Relaxed structures from a DFT study of an adlayer of atomic Al on Al/Ru-terminated RuAl(110)

They can include metastable forms and reference structures, such as a clean host or a free molecule. Learned potentials proposed many of the starting structures, and made any amorphous part.

A slab (Al41Ru32), relaxed in rev-vdW-DF2 with the first 32 atoms held:
73
Lattice="10.3674 0 0 -3.4558 9.7744 0 0 0 22.5" pbc="T T F"
Ru 0.864 1.222 6
Al 3.456 1.222 6
Ru 6.048 1.222 6
Al 8.639 1.222 6
Al 0 3.665 6
Ru 2.592 3.665 6
Al 5.184 3.665 6
Ru 7.776 3.665 6
Ru -0.864 6.109 6
Al 1.728 6.109 6
Ru 4.32 6.109 6
Al 6.912 6.109 6
Al -1.728 8.553 6
Ru 0.864 8.553 6
Al 3.456 8.553 6
Ru 6.048 8.553 6
Al 0 0 8.116
Ru 2.592 0 8.116
Al 5.184 0 8.116
Ru 7.776 0 8.116
Ru -0.864 2.444 8.116
Al 1.728 2.444 8.116
Ru 4.32 2.444 8.116
Al 6.912 2.444 8.116
Al -1.728 4.887 8.116
Ru 0.864 4.887 8.116
Al 3.456 4.887 8.116
Ru 6.048 4.887 8.116
Ru -2.592 7.331 8.116
Al 0 7.331 8.116
Ru 2.592 7.331 8.116
Al 5.184 7.331 8.116
Ru 0.864 1.222 10.228
Al 3.451 1.238 10.203
Ru 6.047 1.222 10.206
Al 8.645 1.206 10.203
Al 0.004 3.677 10.241
Ru 2.57 3.681 10.23
Al 5.166 3.665 10.203
Ru 7.769 3.656 10.197
Ru -0.864 6.109 10.234
Al 1.718 6.102 10.241
Ru 4.32 6.109 10.229
Al 6.921 6.117 10.241
Al -1.732 8.541 10.241
Ru 6.069 8.537 10.23
Ru 0.871 8.562 10.197
Al 3.473 8.553 10.203
Al 8.608 4.843 12.236
Al 0.032 7.376 12.236
Al 5.191 0.01 12.257
Al 6.904 2.433 12.256
Al 1.7 2.493 12.305
Al 3.4 4.897 12.305
Al 5.239 7.321 12.306
Al -3.428 9.726 12.305
Ru 2.605 0.044 12.368
Ru 9.49 2.4 12.369
Ru 4.306 2.453 12.382
Ru 6.011 4.861 12.369
Ru 2.629 7.359 12.37
Ru 4.333 9.765 12.38
Ru 0.798 4.934 12.6
Ru -2.525 7.285 12.601
Al 3.505 1.246 14.327
Al 8.589 1.197 14.327
Al 5.177 3.611 14.327
Al 3.464 8.608 14.327
Al -0.319 3.569 14.396
Al 6.926 5.778 14.396
Al 1.714 6.439 14.396
Al -1.411 8.651 14.396
Al -0.863 6.11 14.801

A slab (Al41Ru32), relaxed in rev-vdW-DF2 with the first 32 atoms held:
73
Lattice="10.3674 0 0 -3.4558 9.7744 0 0 0 22.5" pbc="T T F"
Ru 0.864 1.222 6
Al 3.456 1.222 6
Ru 6.048 1.222 6
Al 8.639 1.222 6
Al 0 3.665 6
Ru 2.592 3.665 6
Al 5.184 3.665 6
Ru 7.776 3.665 6
Ru -0.864 6.109 6
Al 1.728 6.109 6
Ru 4.32 6.109 6
Al 6.912 6.109 6
Al -1.728 8.553 6
Ru 0.864 8.553 6
Al 3.456 8.553 6
Ru 6.048 8.553 6
Al 0 0 8.116
Ru 2.592 0 8.116
Al 5.184 0 8.116
Ru 7.776 0 8.116
Ru -0.864 2.444 8.116
Al 1.728 2.444 8.116
Ru 4.32 2.444 8.116
Al 6.912 2.444 8.116
Al -1.728 4.887 8.116
Ru 0.864 4.887 8.116
Al 3.456 4.887 8.116
Ru 6.048 4.887 8.116
Ru -2.592 7.331 8.116
Al 0 7.331 8.116
Ru 2.592 7.331 8.116
Al 5.184 7.331 8.116
Ru 0.873 1.233 10.188
Al 3.471 1.211 10.23
Ru 6.053 1.207 10.235
Al 8.617 1.205 10.246
Al 5.185 3.65 10.229
Al -0.019 3.679 10.182
Ru 2.584 3.654 10.188
Ru 7.754 3.666 10.226
Ru -0.872 6.129 10.226
Al 1.736 6.136 10.246
Ru 4.32 6.095 10.198
Al 6.914 6.107 10.237
Al -1.713 8.556 10.229
Ru 0.88 8.553 10.235
Ru 6.061 8.557 10.198
Al 3.46 8.55 10.252
Al 0.007 0.064 12.204
Al 3.398 4.859 12.204
Al 5.194 7.323 12.174
Al 1.734 2.439 12.251
Al 6.912 2.422 12.317
Ru -0.861 2.494 12.337
Ru 0.817 4.868 12.338
Al 8.589 4.923 12.268
Al 0.02 7.338 12.317
Al 1.786 9.734 12.345
Ru 4.329 2.43 12.413
Ru -0.848 9.771 12.413
Ru 5.993 4.884 12.466
Ru 2.646 7.294 12.525
Ru -2.607 7.383 12.465
Ru 4.373 9.736 12.525
Al 3.402 1.26 14.321
Al 8.815 1.365 14.335
Al -0.04 3.693 14.307
Al 1.651 5.895 14.335
Al 4.83 3.78 14.38
Al 6.9 6.118 14.359
Al -1.953 8.847 14.38
Al 4.186 6.422 14.575
Al 5.708 8.574 14.574

A slab (Al41Ru32), relaxed in rev-vdW-DF2 with the first 32 atoms held:
73
Lattice="10.3674 0 0 -3.4558 9.7744 0 0 0 22.5" pbc="T T F"
Ru 0.864 1.222 6
Al 3.456 1.222 6
Ru 6.048 1.222 6
Al 8.639 1.222 6
Al 0 3.665 6
Ru 2.592 3.665 6
Al 5.184 3.665 6
Ru 7.776 3.665 6
Ru -0.864 6.109 6
Al 1.728 6.109 6
Ru 4.32 6.109 6
Al 6.912 6.109 6
Al -1.728 8.553 6
Ru 0.864 8.553 6
Al 3.456 8.553 6
Ru 6.048 8.553 6
Al 0 0 8.116
Ru 2.592 0 8.116
Al 5.184 0 8.116
Ru 7.776 0 8.116
Ru -0.864 2.444 8.116
Al 1.728 2.444 8.116
Ru 4.32 2.444 8.116
Al 6.912 2.444 8.116
Al -1.728 4.887 8.116
Ru 0.864 4.887 8.116
Al 3.456 4.887 8.116
Ru 6.048 4.887 8.116
Ru -2.592 7.331 8.116
Al 0 7.331 8.116
Ru 2.592 7.331 8.116
Al 5.184 7.331 8.116
Ru 0.877 1.24 10.179
Al 3.466 1.197 10.211
Ru 6.052 1.222 10.234
Al 8.63 1.238 10.203
Al -0.027 3.666 10.211
Ru 2.583 3.653 10.203
Al 5.189 3.677 10.236
Ru 7.752 3.678 10.236
Ru -0.865 6.113 10.234
Al 1.737 6.118 10.236
Ru 4.322 6.113 10.234
Al -1.709 8.549 10.203
Ru 0.884 8.535 10.236
Ru 6.039 8.54 10.177
Al 6.912 6.101 10.255
Al 3.448 8.55 10.255
Al 0.007 0.009 12.109
Al 3.427 4.847 12.227
Al 5.218 7.38 12.243
Al 1.714 2.424 12.252
Al 6.903 2.479 12.336
Al 8.586 4.897 12.313
Al 0.036 7.335 12.336
Al 1.755 9.727 12.313
Ru 7.809 0.057 12.405
Ru 4.312 2.404 12.359
Ru 9.488 2.436 12.407
Ru 0.828 4.867 12.359
Ru -2.55 7.381 12.405
Ru -0.866 9.758 12.407
Ru 5.983 4.92 12.579
Ru 2.644 7.281 12.579
Al 3.393 1.219 14.309
Al 0.016 3.607 14.309
Al 9.22 0.896 14.371
Al 4.846 3.584 14.376
Al 1.763 5.763 14.376
Al 6.9 6.4 14.374
Al 3.733 8.639 14.374
Al -2.221 8.987 14.37
Al 4.322 6.113 14.821

A slab (Al42Ru32), relaxed in rev-vdW-DF2 with the first 32 atoms held:
74
Lattice="10.3674 0 0 -3.4558 9.7744 0 0 0 22.5" pbc="T T F"
Ru 0.864 1.222 6
Al 3.456 1.222 6
Ru 6.048 1.222 6
Al 8.639 1.222 6
Al 0 3.665 6
Ru 2.592 3.665 6
Al 5.184 3.665 6
Ru 7.776 3.665 6
Ru -0.864 6.109 6
Al 1.728 6.109 6
Ru 4.32 6.109 6
Al 6.912 6.109 6
Al -1.728 8.553 6
Ru 0.864 8.553 6
Al 3.456 8.553 6
Ru 6.048 8.553 6
Al 0 0 8.116
Ru 2.592 0 8.116
Al 5.184 0 8.116
Ru 7.776 0 8.116
Ru -0.864 2.444 8.116
Al 1.728 2.444 8.116
Ru 4.32 2.444 8.116
Al 6.912 2.444 8.116
Al -1.728 4.887 8.116
Ru 0.864 4.887 8.116
Al 3.456 4.887 8.116
Ru 6.048 4.887 8.116
Ru -2.592 7.331 8.116
Al 0 7.331 8.116
Ru 2.592 7.331 8.116
Al 5.184 7.331 8.116
Ru 0.876 1.243 10.194
Al 3.478 1.206 10.194
Ru 6.077 1.219 10.237
Al 8.649 1.235 10.241
Ru 2.575 3.647 10.194
Al -0.016 3.676 10.215
Al 5.184 3.667 10.236
Ru 7.745 3.658 10.21
Ru -0.867 6.14 10.211
Al 1.719 6.096 10.242
Ru 4.313 6.103 10.21
Ru 0.877 8.526 10.237
Al -1.729 8.552 10.237
Al 3.455 8.553 10.243
Ru 6.051 8.561 10.21
Al 6.905 6.114 10.254
Al 8.592 4.92 12.142
Al 0.05 0.053 12.211
Al 3.421 4.822 12.21
Al 5.187 7.329 12.182
Al 1.714 2.454 12.314
Al 6.922 2.46 12.331
Al -0.011 7.316 12.332
Al 1.77 9.745 12.255
Ru 2.628 0.018 12.36
Ru 4.315 2.404 12.36
Ru -0.861 2.49 12.423
Ru 0.82 4.869 12.422
Ru 2.618 7.274 12.49
Ru 4.381 9.77 12.485
Ru 5.995 4.903 12.574
Ru 7.743 7.375 12.577
Al 3.578 1.137 14.339
Al 8.97 1.197 14.373
Al 4.911 3.552 14.387
Al -0.528 4.037 14.391
Al 1.858 5.8 14.374
Al 3.336 8.642 14.375
Al -1.71 8.851 14.388
Al 7.526 5.671 14.476
Al 4.529 6.152 14.612
Al 6.081 8.335 14.614

A slab (Al42Ru32), relaxed in rev-vdW-DF2 with the first 32 atoms held:
74
Lattice="10.3674 0 0 -3.4558 9.7744 0 0 0 22.5" pbc="T T F"
Ru 0.864 1.222 6
Al 3.456 1.222 6
Ru 6.048 1.222 6
Al 8.639 1.222 6
Al 0 3.665 6
Ru 2.592 3.665 6
Al 5.184 3.665 6
Ru 7.776 3.665 6
Ru -0.864 6.109 6
Al 1.728 6.109 6
Ru 4.32 6.109 6
Al 6.912 6.109 6
Al -1.728 8.553 6
Ru 0.864 8.553 6
Al 3.456 8.553 6
Ru 6.048 8.553 6
Al 0 0 8.116
Ru 2.592 0 8.116
Al 5.184 0 8.116
Ru 7.776 0 8.116
Ru -0.864 2.444 8.116
Al 1.728 2.444 8.116
Ru 4.32 2.444 8.116
Al 6.912 2.444 8.116
Al -1.728 4.887 8.116
Ru 0.864 4.887 8.116
Al 3.456 4.887 8.116
Ru 6.048 4.887 8.116
Ru -2.592 7.331 8.116
Al 0 7.331 8.116
Ru 2.592 7.331 8.116
Al 5.184 7.331 8.116
Ru 0.871 1.236 10.208
Al 3.468 1.238 10.19
Ru 6.07 1.206 10.229
Al 8.646 1.2 10.225
Al 5.172 3.649 10.189
Al -0.006 3.687 10.225
Ru 2.569 3.682 10.229
Ru 7.769 3.652 10.208
Ru -0.883 6.122 10.237
Al 1.705 6.107 10.225
Ru 4.309 6.098 10.208
Al 6.915 6.113 10.236
Al -1.731 8.549 10.236
Ru 6.066 8.539 10.237
Ru 0.875 8.564 10.208
Al 3.478 8.555 10.225
Al 0.064 0.003 12.253
Ru 2.631 0.055 12.345
Al 6.933 2.4 12.3
Al 1.706 2.487 12.3
Ru 6.009 4.833 12.345
Al 3.407 4.893 12.299
Al 8.575 4.885 12.254
Al 5.204 7.269 12.254
Al -0.019 7.393 12.253
Al 1.776 9.768 12.3
Ru -0.864 2.444 12.366
Ru 4.32 2.444 12.36
Ru 2.592 7.331 12.366
Ru 0.798 4.934 12.494
Ru 4.386 9.727 12.495
Ru -2.592 7.331 12.674
Al 3.501 1.286 14.32
Al 5.139 3.603 14.32
Al 8.916 1.176 14.352
Al -0.278 3.712 14.353
Al 1.592 6.354 14.352
Al 3.593 8.305 14.353
Al 6.695 5.806 14.472
Al -1.513 8.855 14.471
Al -1.026 6.224 14.779
Al 6.21 8.439 14.778

A slab (Al42Ru32), relaxed in rev-vdW-DF2 with the first 32 atoms held:
74
Lattice="10.3674 0 0 -3.4558 9.7744 0 0 0 22.5" pbc="T T F"
Ru 0.864 1.222 6
Al 3.456 1.222 6
Ru 6.048 1.222 6
Al 8.639 1.222 6
Al 0 3.665 6
Ru 2.592 3.665 6
Al 5.184 3.665 6
Ru 7.776 3.665 6
Ru -0.864 6.109 6
Al 1.728 6.109 6
Ru 4.32 6.109 6
Al 6.912 6.109 6
Al -1.728 8.553 6
Ru 0.864 8.553 6
Al 3.456 8.553 6
Ru 6.048 8.553 6
Al 0 0 8.116
Ru 2.592 0 8.116
Al 5.184 0 8.116
Ru 7.776 0 8.116
Ru -0.864 2.444 8.116
Al 1.728 2.444 8.116
Ru 4.32 2.444 8.116
Al 6.912 2.444 8.116
Al -1.728 4.887 8.116
Ru 0.864 4.887 8.116
Al 3.456 4.887 8.116
Ru 6.048 4.887 8.116
Ru -2.592 7.331 8.116
Al 0 7.331 8.116
Ru 2.592 7.331 8.116
Al 5.184 7.331 8.116
Ru 0.894 1.229 10.21
Al 3.456 1.22 10.236
Ru 6.064 1.241 10.194
Al 8.656 1.21 10.214
Ru 7.763 3.643 10.194
Al -0.01 3.652 10.241
Ru 2.562 3.669 10.237
Al 5.162 3.681 10.194
Ru -0.868 6.101 10.21
Al 1.729 6.109 10.243
Ru 4.307 6.136 10.237
Al 6.913 6.109 10.236
Ru 6.051 8.521 10.21
Ru 0.87 8.559 10.211
Al 3.465 8.566 10.242
Al -1.722 8.548 10.253
Al -3.408 9.741 12.143
Al 5.218 0.065 12.21
Al 8.589 4.833 12.211
Al -0.002 7.332 12.182
Al 1.718 2.428 12.331
Al 6.925 2.434 12.315
Al 3.413 4.918 12.254
Al 5.194 7.346 12.331
Ru 7.82 0.019 12.422
Ru 9.501 2.397 12.422
Ru 4.324 2.484 12.359
Ru 6.011 4.87 12.359
Ru 0.801 4.892 12.486
Ru 2.566 7.389 12.492
Ru -2.559 7.286 12.574
Ru -0.81 9.758 12.575
Al 5.056 3.755 14.339
Al 9.167 0.85 14.391
Al 3.733 1.337 14.388
Al -0.331 3.687 14.372
Al 6.887 5.819 14.387
Al 1.853 6.015 14.375
Al 3.321 8.869 14.375
Al -2.339 8.984 14.473
Al -0.896 6.322 14.61
Al 0.654 8.507 14.609

A slab (Al42Ru32), relaxed in rev-vdW-DF2 with the first 32 atoms held:
74
Lattice="10.3674 0 0 -3.4558 9.7744 0 0 0 22.5" pbc="T T F"
Ru 0.864 1.222 6
Al 3.456 1.222 6
Ru 6.048 1.222 6
Al 8.639 1.222 6
Al 0 3.665 6
Ru 2.592 3.665 6
Al 5.184 3.665 6
Ru 7.776 3.665 6
Ru -0.864 6.109 6
Al 1.728 6.109 6
Ru 4.32 6.109 6
Al 6.912 6.109 6
Al -1.728 8.553 6
Ru 0.864 8.553 6
Al 3.456 8.553 6
Ru 6.048 8.553 6
Al 0 0 8.116
Ru 2.592 0 8.116
Al 5.184 0 8.116
Ru 7.776 0 8.116
Ru -0.864 2.444 8.116
Al 1.728 2.444 8.116
Ru 4.32 2.444 8.116
Al 6.912 2.444 8.116
Al -1.728 4.887 8.116
Ru 0.864 4.887 8.116
Al 3.456 4.887 8.116
Ru 6.048 4.887 8.116
Ru -2.592 7.331 8.116
Al 0 7.331 8.116
Ru 2.592 7.331 8.116
Al 5.184 7.331 8.116
Ru 0.864 1.222 10.201
Al 3.465 1.212 10.226
Ru 6.048 1.222 10.237
Al 8.631 1.231 10.226
Al -0.012 3.671 10.226
Ru 2.592 3.665 10.191
Al 5.196 3.66 10.226
Ru 7.776 3.665 10.233
Ru -0.864 6.109 10.237
Al 1.719 6.118 10.226
Ru 4.32 6.109 10.201
Al 6.92 6.1 10.226
Al -1.716 8.547 10.226
Ru 0.864 8.553 10.233
Al 3.444 8.558 10.226
Ru 6.048 8.553 10.191
Al 1.738 2.457 12.213
Al 3.447 4.874 12.213
Al 5.193 7.344 12.213
Al 6.902 9.761 12.213
Al 6.918 2.453 12.33
Al 8.633 4.878 12.33
Al 0.007 7.34 12.33
Al 1.721 9.765 12.33
Ru 2.579 0.009 12.432
Ru 7.769 0.004 12.418
Ru -0.852 2.435 12.431
Ru 4.326 2.439 12.418
Ru 0.858 4.892 12.418
Ru 6.036 4.896 12.43
Ru -2.586 7.326 12.418
Ru 2.604 7.322 12.431
Al 8.842 1.026 14.345
Al 3.255 1.417 14.345
Al 0.251 3.539 14.345
Al 4.933 3.792 14.345
Al 1.93 5.914 14.345
Al 6.709 6.303 14.345
Al 3.707 8.427 14.345
Al -1.979 8.677 14.345
Al 0.866 1.221 15.564
Al 4.319 6.11 15.566

A slab (Al44Ru32), relaxed in rev-vdW-DF2 with the first 32 atoms held:
76
Lattice="10.3674 0 0 -3.4558 9.7744 0 0 0 22.5" pbc="T T F"
Ru 0.864 1.222 6
Al 3.456 1.222 6
Ru 6.048 1.222 6
Al 8.639 1.222 6
Al 0 3.665 6
Ru 2.592 3.665 6
Al 5.184 3.665 6
Ru 7.776 3.665 6
Ru -0.864 6.109 6
Al 1.728 6.109 6
Ru 4.32 6.109 6
Al 6.912 6.109 6
Al -1.728 8.553 6
Ru 0.864 8.553 6
Al 3.456 8.553 6
Ru 6.048 8.553 6
Al 0 0 8.116
Ru 2.592 0 8.116
Al 5.184 0 8.116
Ru 7.776 0 8.116
Ru -0.864 2.444 8.116
Al 1.728 2.444 8.116
Ru 4.32 2.444 8.116
Al 6.912 2.444 8.116
Al -1.728 4.887 8.116
Ru 0.864 4.887 8.116
Al 3.456 4.887 8.116
Ru 6.048 4.887 8.116
Ru -2.592 7.331 8.116
Al 0 7.331 8.116
Ru 2.592 7.331 8.116
Al 5.184 7.331 8.116
Al 3.457 1.2 10.217
Ru 6.057 1.204 10.218
Al 8.628 1.222 10.25
Ru 0.855 1.251 10.206
Ru 2.601 3.636 10.206
Al -0.001 3.687 10.217
Al 5.196 3.666 10.25
Ru 7.767 3.683 10.218
Ru -0.873 6.138 10.206
Al 1.728 6.088 10.217
Ru 4.328 6.091 10.218
Al 6.9 6.109 10.25
Ru 0.873 8.523 10.206
Al -1.729 8.574 10.217
Al 3.467 8.553 10.25
Ru 6.039 8.57 10.218
Al -0.01 0.077 12.226
Al 6.912 2.444 12.2
Al 3.465 4.811 12.227
Al -1.738 4.964 12.227
Al 5.183 7.33 12.199
Al 1.737 9.698 12.226
Al 1.728 2.444 12.309
Al 0 7.331 12.309
Ru 2.592 0 12.387
Ru 4.345 2.376 12.414
Ru -0.889 2.511 12.414
Ru 0.864 4.888 12.388
Ru 2.617 7.263 12.414
Ru 7.75 7.399 12.414
Ru 7.776 0 12.702
Ru 6.047 4.887 12.701
Al 3.558 1.015 14.37
Al -0.103 3.872 14.371
Al 1.829 5.905 14.371
Al -1.83 8.759 14.37
Al 9.13 1.315 14.525
Al 4.693 3.572 14.527
Al 7.403 6.202 14.527
Al 2.963 8.46 14.526
Al 6.256 1.277 14.666
Al 7.566 3.611 14.668
Al 4.528 6.163 14.666
Al 5.839 8.497 14.663

A slab (Al44Ru32), relaxed in rev-vdW-DF2 with the first 32 atoms held:
76
Lattice="10.3674 0 0 -3.4558 9.7744 0 0 0 22.5" pbc="T T F"
Ru 0.864 1.222 6
Al 3.456 1.222 6
Ru 6.048 1.222 6
Al 8.639 1.222 6
Al 0 3.665 6
Ru 2.592 3.665 6
Al 5.184 3.665 6
Ru 7.776 3.665 6
Ru -0.864 6.109 6
Al 1.728 6.109 6
Ru 4.32 6.109 6
Al 6.912 6.109 6
Al -1.728 8.553 6
Ru 0.864 8.553 6
Al 3.456 8.553 6
Ru 6.048 8.553 6
Al 0 0 8.116
Ru 2.592 0 8.116
Al 5.184 0 8.116
Ru 7.776 0 8.116
Ru -0.864 2.444 8.116
Al 1.728 2.444 8.116
Ru 4.32 2.444 8.116
Al 6.912 2.444 8.116
Al -1.728 4.887 8.116
Ru 0.864 4.887 8.116
Al 3.456 4.887 8.116
Ru 6.048 4.887 8.116
Ru -2.592 7.331 8.116
Al 0 7.331 8.116
Ru 2.592 7.331 8.116
Al 5.184 7.331 8.116
Al 3.456 1.2 10.218
Ru 6.057 1.204 10.219
Al 8.627 1.222 10.249
Ru 0.855 1.251 10.206
Ru 2.6 3.636 10.206
Al -0.001 3.688 10.217
Al 5.196 3.665 10.249
Ru 7.766 3.683 10.218
Ru -0.873 6.138 10.206
Al 1.728 6.087 10.218
Ru 4.329 6.091 10.219
Al 6.899 6.109 10.249
Ru 0.873 8.523 10.206
Al -1.728 8.575 10.217
Al 3.468 8.552 10.249
Ru 6.038 8.571 10.218
Al -0.012 0.076 12.226
Al 6.913 2.443 12.201
Al 3.465 4.811 12.226
Al -1.74 4.964 12.226
Al 5.185 7.33 12.201
Al 1.736 9.698 12.226
Al 1.728 2.444 12.309
Al 0 7.331 12.309
Ru 2.59 0 12.39
Ru 4.347 2.377 12.412
Ru -0.888 2.512 12.41
Ru 0.863 4.887 12.39
Ru 2.619 7.265 12.412
Ru -2.616 7.399 12.41
Ru 7.773 -0.001 12.701
Ru 6.045 4.887 12.701
Al 3.558 1.019 14.369
Al -0.11 3.873 14.37
Al 1.833 5.904 14.369
Al -1.84 8.761 14.369
Al 9.123 1.318 14.522
Al 4.689 3.572 14.529
Al 7.395 6.207 14.523
Al 2.962 8.459 14.529
Al 6.253 1.276 14.669
Al 7.558 3.614 14.672
Al 4.527 6.163 14.673
Al 5.83 8.501 14.674

A slab (Al44Ru32), relaxed in rev-vdW-DF2 with the first 32 atoms held:
76
Lattice="10.3674 0 0 -3.4558 9.7744 0 0 0 22.5" pbc="T T F"
Ru 0.864 1.222 6
Al 3.456 1.222 6
Ru 6.048 1.222 6
Al 8.639 1.222 6
Al 0 3.665 6
Ru 2.592 3.665 6
Al 5.184 3.665 6
Ru 7.776 3.665 6
Ru -0.864 6.109 6
Al 1.728 6.109 6
Ru 4.32 6.109 6
Al 6.912 6.109 6
Al -1.728 8.553 6
Ru 0.864 8.553 6
Al 3.456 8.553 6
Ru 6.048 8.553 6
Al 0 0 8.116
Ru 2.592 0 8.116
Al 5.184 0 8.116
Ru 7.776 0 8.116
Ru -0.864 2.444 8.116
Al 1.728 2.444 8.116
Ru 4.32 2.444 8.116
Al 6.912 2.444 8.116
Al -1.728 4.887 8.116
Ru 0.864 4.887 8.116
Al 3.456 4.887 8.116
Ru 6.048 4.887 8.116
Ru -2.592 7.331 8.116
Al 0 7.331 8.116
Ru 2.592 7.331 8.116
Al 5.184 7.331 8.116
Ru 0.85 1.241 10.219
Al 3.45 1.213 10.21
Ru 6.044 1.212 10.211
Al 8.635 1.24 10.243
Al -0.018 3.666 10.245
Ru 2.591 3.665 10.189
Al 5.201 3.665 10.244
Ru -0.86 6.119 10.211
Al 1.733 6.118 10.208
Ru 4.334 6.09 10.217
Al 6.916 6.092 10.242
Al 3.447 8.541 10.216
Al -1.719 8.565 10.217
Ru 0.864 8.553 10.235
Ru 6.048 8.553 10.182
Ru 7.775 3.665 10.257
Al 10.345 0.014 12.206
Al 1.69 2.497 12.241
Al 3.494 4.833 12.238
Al 5.206 7.317 12.205
Al 6.873 2.415 12.259
Al -1.688 4.915 12.259
Al 0.015 7.343 12.294
Al 1.713 9.762 12.293
Ru 2.56 0.041 12.438
Ru 4.293 2.417 12.371
Ru 0.892 4.914 12.37
Ru 2.623 7.29 12.435
Ru -2.588 7.367 12.369
Ru 4.316 9.739 12.369
Ru 9.464 2.424 12.675
Ru 6.088 4.906 12.667
Al 3.243 1.409 14.381
Al 1.943 5.923 14.377
Al -1.62 8.541 14.38
Al 3.349 8.56 14.377
Al 8.09 1.128 14.542
Al 5.068 3.424 14.466
Al 0.127 3.906 14.466
Al 7.462 6.195 14.537
Al 0.542 1.214 14.679
Al 7.783 3.661 14.686
Al 4.643 6.113 14.677
Al 6.048 8.55 14.683

A slab (Al44Ru32), relaxed in rev-vdW-DF2 with the first 32 atoms held:
76
Lattice="10.3674 0 0 -3.4558 9.7744 0 0 0 22.5" pbc="T T F"
Ru 0.864 1.222 6
Al 3.456 1.222 6
Ru 6.048 1.222 6
Al 8.639 1.222 6
Al 0 3.665 6
Ru 2.592 3.665 6
Al 5.184 3.665 6
Ru 7.776 3.665 6
Ru -0.864 6.109 6
Al 1.728 6.109 6
Ru 4.32 6.109 6
Al 6.912 6.109 6
Al -1.728 8.553 6
Ru 0.864 8.553 6
Al 3.456 8.553 6
Ru 6.048 8.553 6
Al 0 0 8.116
Ru 2.592 0 8.116
Al 5.184 0 8.116
Ru 7.776 0 8.116
Ru -0.864 2.444 8.116
Al 1.728 2.444 8.116
Ru 4.32 2.444 8.116
Al 6.912 2.444 8.116
Al -1.728 4.887 8.116
Ru 0.864 4.887 8.116
Al 3.456 4.887 8.116
Ru 6.048 4.887 8.116
Ru -2.592 7.331 8.116
Al 0 7.331 8.116
Ru 2.592 7.331 8.116
Al 5.184 7.331 8.116
Ru 0.854 1.244 10.209
Al 3.455 1.21 10.229
Ru 6.05 1.206 10.214
Ru 2.599 3.652 10.192
Ru 7.777 3.674 10.215
Ru -0.862 6.126 10.204
Al 1.734 6.107 10.213
Ru 4.326 6.095 10.207
Al 6.905 6.096 10.236
Ru 0.867 8.539 10.217
Al -1.72 8.569 10.216
Ru 6.039 8.563 10.186
Al 8.629 1.229 10.265
Al -0.014 3.661 10.254
Al 5.196 3.665 10.25
Al 3.462 8.562 10.27
Al 10.331 0.024 12.184
Al 6.916 2.452 12.192
Al 3.474 4.821 12.229
Al -1.705 4.915 12.231
Al 5.183 7.343 12.184
Al 1.704 9.715 12.249
Al 1.731 2.486 12.258
Al 0.009 7.344 12.297
Ru 2.541 0.019 12.433
Ru 4.348 2.394 12.428
Ru 0.872 4.908 12.364
Ru 2.627 7.267 12.438
Ru 7.763 7.358 12.361
Ru 7.75 0.009 12.609
Ru 9.496 2.454 12.582
Ru 6.059 4.918 12.592
Al 3.354 1.246 14.395
Al 0.057 3.876 14.436
Al 1.832 5.932 14.364
Al -1.777 8.565 14.366
Al 4.92 3.639 14.491
Al 7.32 6.139 14.47
Al 3.068 8.523 14.495
Al 5.87 8.697 14.52
Al 0.495 1.223 14.595
Al 6.249 1.305 14.594
Al 7.744 3.506 14.556
Al 4.534 6.223 14.673

A slab (Al46Ru32), relaxed in rev-vdW-DF2 with the first 32 atoms held:
78
Lattice="10.3674 0 0 -3.4558 9.7744 0 0 0 22.5" pbc="T T F"
Ru 0.864 1.222 6
Al 3.456 1.222 6
Ru 6.048 1.222 6
Al 8.639 1.222 6
Al 0 3.665 6
Ru 2.592 3.665 6
Al 5.184 3.665 6
Ru 7.776 3.665 6
Ru -0.864 6.109 6
Al 1.728 6.109 6
Ru 4.32 6.109 6
Al 6.912 6.109 6
Al -1.728 8.553 6
Ru 0.864 8.553 6
Al 3.456 8.553 6
Ru 6.048 8.553 6
Al 0 0 8.116
Ru 2.592 0 8.116
Al 5.184 0 8.116
Ru 7.776 0 8.116
Ru -0.864 2.444 8.116
Al 1.728 2.444 8.116
Ru 4.32 2.444 8.116
Al 6.912 2.444 8.116
Al -1.728 4.887 8.116
Ru 0.864 4.887 8.116
Al 3.456 4.887 8.116
Ru 6.048 4.887 8.116
Ru -2.592 7.331 8.116
Al 0 7.331 8.116
Ru 2.592 7.331 8.116
Al 5.184 7.331 8.116
Ru 0.864 1.222 10.182
Al 3.466 1.215 10.249
Ru 6.048 1.222 10.24
Al 8.629 1.228 10.249
Al -0.009 3.673 10.249
Ru 2.592 3.665 10.164
Al 5.193 3.658 10.249
Ru 7.776 3.665 10.231
Ru -0.864 6.109 10.24
Al 1.718 6.115 10.249
Ru 4.32 6.109 10.182
Al 6.921 6.102 10.249
Al -1.718 8.546 10.249
Ru 0.864 8.553 10.231
Al 3.447 8.56 10.249
Ru 6.048 8.553 10.164
Al 1.736 2.456 12.157
Al 3.447 4.875 12.157
Al 5.192 7.343 12.157
Al 6.903 9.762 12.156
Al 6.923 2.46 12.279
Al 8.628 4.871 12.279
Al 0.011 7.347 12.279
Al 1.716 9.758 12.279
Ru 2.549 0.031 12.507
Ru -0.821 2.413 12.505
Ru 4.292 2.463 12.459
Ru 0.892 4.867 12.46
Ru 6.004 4.918 12.507
Ru 2.635 7.3 12.505
Ru 7.748 7.351 12.458
Ru 4.348 9.755 12.46
Al 3.663 1.08 14.467
Al 8.432 1.365 14.467
Al 5.387 3.517 14.467
Al 2.592 3.666 14.526
Al -0.203 3.813 14.467
Al 7.118 5.968 14.467
Al 1.521 6.252 14.467
Al -1.525 8.404 14.467
Al 6.047 8.553 14.526
Al 3.252 8.7 14.467
Al 0.863 1.222 14.55
Al 4.319 6.109 14.551
Al 6.048 1.221 15.629
Al -0.864 6.108 15.629
